Relaxed structures: amorphous In59Sn21Zn20 oxide

A learned potential made each cell by melting and quenching, and DFT then relaxed it at 0 K.

A cell of the glass, with its volume free (In24O62Sn9Zn8), relaxed in r2SCAN+rVV10:
103
Lattice="11.0106 0 0 0 11.0106 0 0 0 11.0106" pbc="T T T"
O 6.727 0.218 0.002
O 1.887 7.076 0.037
O 1.576 1.2 0.122
O 6.495 8.507 0.284
In 9 4.229 0.415
In 2.001 5.059 0.419
O 7.323 2.925 0.511
O 6.691 5.9 0.746
In 4.834 7.066 0.671
Zn 2.744 9.999 0.832
O 4.094 5.106 0.979
In 0.084 7.812 0.997
In 7.874 9.821 1.22
Sn 5.897 1.495 1.488
O 10.137 2.766 1.536
O 3.699 8.444 1.646
In 2.12 1.719 2.01
O 9.12 5.291 2.139
O 8.929 8.22 2.068
O 1.873 3.754 2.167
O 0.825 6.172 2.225
O 6.117 10.546 2.36
O 4.196 2.162 2.454
Zn 9.988 1.26 2.625
O 3.089 10.786 2.602
In 7.58 6.554 2.667
In 10.91 4.353 2.778
Zn 3.719 4.135 2.928
O 0.464 8.758 2.918
O 8.945 10.728 2.976
O 6.856 1.979 3.223
Sn 4.652 9.336 3.162
O 0.728 1.06 3.379
O 5.906 7.735 3.396
In 1.941 7.074 3.743
O 3.597 5.836 3.772
Sn 9.617 8.874 3.964
In 1.533 10.257 4.038
O 6.784 5.078 4.158
In 7.219 0.14 4.282
Zn 4.051 1.237 4.29
O 8.796 7.099 4.525
O 3.144 8.724 4.466
Zn 6.277 3.207 4.644
O 4.153 3.114 4.79
O 10.546 4.354 4.763
O 5.157 10.628 4.756
In 5.197 6.36 4.978
In 8.719 5.132 5.272
O 8.134 9.545 5.25
O 0.003 9.526 5.365
O 2.715 0.324 5.489
O 0.986 6.878 5.594
O 10.442 1.315 5.934
O 7.35 1.434 5.896
Zn 0.776 5.04 6.126
O 5.397 7.923 6.435
In 4.043 9.636 6.355
In 1.351 1.427 6.489
O 5.907 3.581 6.609
In 7.555 8.07 6.589
O 1.851 3.475 6.689
Sn 3.863 3.728 6.699
O 3.931 5.688 6.657
O 7.381 6.006 6.708
O 8.659 3.64 6.818
Sn 0.546 8.375 6.933
Sn 8.997 1.69 7.128
In 5.982 1.362 7.491
O 9.608 7.722 7.49
O 2.397 9.095 7.473
O 4.035 2.063 7.812
O 10.775 4.818 7.767
O 5.297 10.48 7.81
Sn 7.2 4.458 7.972
Zn 4.799 6.711 8.046
O 8.147 0.221 8.253
O 10.923 10 8.335
O 0.965 7.178 8.518
O 1.453 1.297 8.566
O 7.23 8.404 8.739
O 7.099 2.596 8.791
In 0.675 3.408 8.968
O 5.649 5.184 9.043
Sn 10.262 6.254 9.025
In 9.064 9.37 8.964
O 10.041 1.984 9.197
O 8.415 5.302 9.502
In 2.361 8.426 9.511
O 4.382 7.747 9.622
In 3.254 1.595 9.733
In 5.581 9.625 9.692
Sn 0.29 0.217 9.916
O 2.494 3.699 9.87
In 8.18 1.417 10.134
O 3.672 10.475 10.189
Zn 7.54 7.045 10.299
O 9.606 7.657 10.391
O 10.904 4.87 10.535
In 5.605 4.167 10.844
O 9.433 10.72 10.779
O 4.848 2.227 10.906
O 1.046 9.554 10.904

A cell of the glass, with its volume free (In24O62Sn9Zn8), relaxed in r2SCAN+rVV10:
103
Lattice="11.0088 0 0 0 11.0088 0 0 0 11.0088" pbc="T T T"
O 0.479 1.657 0.106
In 9.304 1.887 0.23
In 0.012 5.404 0.222
Sn 5.711 2.338 0.413
O 3.881 1.643 0.584
O 2.903 7.836 0.552
O 0.017 9.361 0.558
O 2.38 10.494 0.576
O 7.826 9.37 0.741
O 7.204 1.062 0.887
In 2.349 2.972 0.856
O 9.56 3.902 0.936
O 9.412 6.902 0.952
O 5.355 7.242 0.956
In 0.55 0.104 1.539
O 7.439 5.359 1.533
In 7.334 7.471 1.466
In 4.14 10.225 1.907
O 3.11 4.614 1.995
O 9.543 0.841 2.112
In 3.583 6.655 2.082
O 5.766 3.079 2.296
O 0.522 5.337 2.276
Sn 7.781 10.721 2.375
O 1.417 2.402 2.672
In 9.436 5.398 2.657
O 6.078 9.764 2.728
O 3.635 8.572 3.133
In 6.326 4.941 3.155
O 4.074 0.652 3.441
Sn 1.776 4.296 3.518
O 7.205 7.09 3.508
O 1.146 10.477 3.491
O 8.948 9.537 3.63
Zn 9.003 2.197 3.755
O 4.757 6.222 3.777
O 8.448 4.045 3.949
Zn 5.517 8.202 3.863
O 7.331 1.028 4.013
In 5.346 2.19 4.144
In 2.264 1.198 4.159
O 9.909 6.734 4.264
Zn 2.373 8.767 4.487
O 2.208 6.049 4.604
O 3.323 3.32 4.665
Sn 10.538 10.128 4.721
O 10.248 1.104 4.812
O 5.965 4.094 5.038
O 0.351 4.157 4.958
In 8.326 7.932 5.049
O 0.675 8.557 5.396
In 4.121 5.166 5.536
Sn 0.376 6.225 5.524
O 6.318 9.049 5.544
In 6.966 10.976 5.785
In 7.874 4.709 5.989
O 1.864 1.399 6.121
O 5.417 1.411 6.191
In 10.971 2.45 6.237
O 3.259 9.301 6.155
O 9.308 9.622 6.284
O 7.475 6.721 6.478
O 8.929 3.041 6.77
O 9.931 5.82 6.872
In 4.895 8.474 6.995
In 3.62 2.054 7.053
O 4.765 6.422 7.064
O 1.405 6.73 7.289
Zn 1.851 8.807 7.338
O 3.703 4.096 7.65
O 7.697 0.167 7.706
O 6.646 4.072 7.661
O 10.699 1.01 7.872
O 0.696 3.666 7.888
In 7.293 2.187 8.16
Zn 9.781 4.127 8.232
Zn 7.442 7.441 8.249
Sn 9.628 10.384 8.215
In 10.487 7.139 8.427
O 0.406 9.252 8.595
Sn 5.316 5.108 8.679
In 2.128 5.28 8.68
O 2.888 1.307 8.824
O 5.933 8.76 8.814
O 8.923 8.508 8.97
O 3.102 8.956 9.102
In 0.998 2.014 9.151
O 5.888 1.299 9.563
O 8.581 2.976 9.602
O 9.654 5.519 9.552
O 3.869 6.122 9.625
O 6.747 6.28 9.576
O 8.998 0.048 10.021
O 0.92 6.888 9.983
Zn 3.7 0.198 10.099
In 6.903 10.502 10.07
O 1.532 4.081 10.343
Sn 4.56 7.976 10.274
O 5.859 3.995 10.395
Sn 1.564 8.82 10.463
In 7.933 4.809 10.605
Zn 9.438 8.604 10.951
O 4.986 9.96 10.957

A cell of the glass, with its volume free (In24O61Sn8Zn9), relaxed in r2SCAN+rVV10:
102
Lattice="11.0086 0 0 0 11.0086 0 0 0 11.0086" pbc="T T T"
O 7.66 4.189 0.118
In 8.745 9.984 0.052
O 2.004 0.505 0.239
O 4.856 5.389 0.197
O 7.645 0.895 0.3
O 4.714 2.333 0.403
Sn 3.67 6.998 0.525
In 0.392 6.409 0.677
O 2.661 8.986 0.697
O 7.691 8.376 0.814
Zn 8.6 2.529 0.884
O 5.116 10.268 0.91
In 7.82 6.268 0.965
Sn 0.894 9.968 1.051
In 2.998 2.132 1.547
In 6.026 0.991 1.685
Zn 5.296 4.251 1.696
O 9.7 5.889 1.725
O 2.197 5.957 1.653
O 0.203 8.195 1.688
O 10.013 10.637 1.699
O 0.985 2.408 1.807
O 4.416 7.671 2.217
Sn 3.968 9.637 2.457
O 9.14 2.993 2.608
O 6.732 5.547 2.629
O 6.003 2.757 2.841
O 4.105 0.795 2.854
O 3.59 3.828 2.863
O 1.943 10.056 2.954
O 7.352 0.085 3.157
Zn 1.018 8.254 3.446
Sn 2.394 5.298 3.521
Sn 9.144 10.228 3.505
In 10.966 2.701 3.554
Zn 9.932 6.068 3.574
In 7.569 3.71 3.737
O 0.498 4.719 3.837
O 8.535 8.244 3.835
O 5.167 9.388 4.046
O 10.297 0.822 4.282
In 6.959 6.927 4.284
In 4.328 2.426 4.371
O 2.274 7.171 4.373
O 10.831 9.342 4.532
O 2.096 1.947 4.712
O 8.445 5.313 4.744
In 1.264 10.97 4.901
In 6.349 10.817 5.027
O 5.122 6.588 5.105
O 7.992 2.445 5.388
O 10.57 6.645 5.442
O 5.495 3.847 5.525
O 2.8 4.728 5.46
In 4.206 8.385 5.609
O 8.386 10.461 5.59
O 2.754 9.885 5.85
O 5.106 1.211 5.878
O 10.669 2.832 5.925
In 9.49 8.375 5.896
Sn 9.4 1.178 6.215
In 9.914 4.751 6.192
In 1.476 6.623 6.298
O 7.587 7.623 6.436
In 1.767 3.063 6.513
Sn 4.485 5.291 6.563
O 5.556 9.667 6.791
O 0.142 0.239 6.906
In 6.877 3.187 7.023
O 3.433 7.02 7.106
In 3.831 0.07 7.208
O 0.774 4.845 7.328
Zn 7.368 9.306 7.582
O 8.557 4.589 7.729
O 8.161 1.464 7.794
O 2.685 1.743 7.781
O 6.009 5.266 7.815
O 0.904 7.896 7.822
O 9.454 9.17 7.813
Zn 7.543 6.424 7.881
O 3.457 4.325 8.094
Sn 0.324 9.741 8.284
Zn 2.812 7.96 8.707
O 2.398 9.928 8.699
O 6.083 2.902 8.962
O 4.779 0.513 9.092
In 1.771 4.941 9.204
In 3.982 2.575 9.319
In 6.859 0.953 9.35
O 7.3 9.877 9.442
In 9.137 4.288 9.67
Zn 6.083 4.858 9.787
O 7.418 6.524 9.815
O 4.525 8.151 9.975
O 10.901 5.177 10.123
O 9.742 2.353 10.229
O 2.157 6.739 10.168
Zn 6.418 8.283 10.311
O 10.786 10.013 10.25
In 3.73 10.232 10.342
O 2.224 3.239 10.357
In 0.606 2.052 10.792
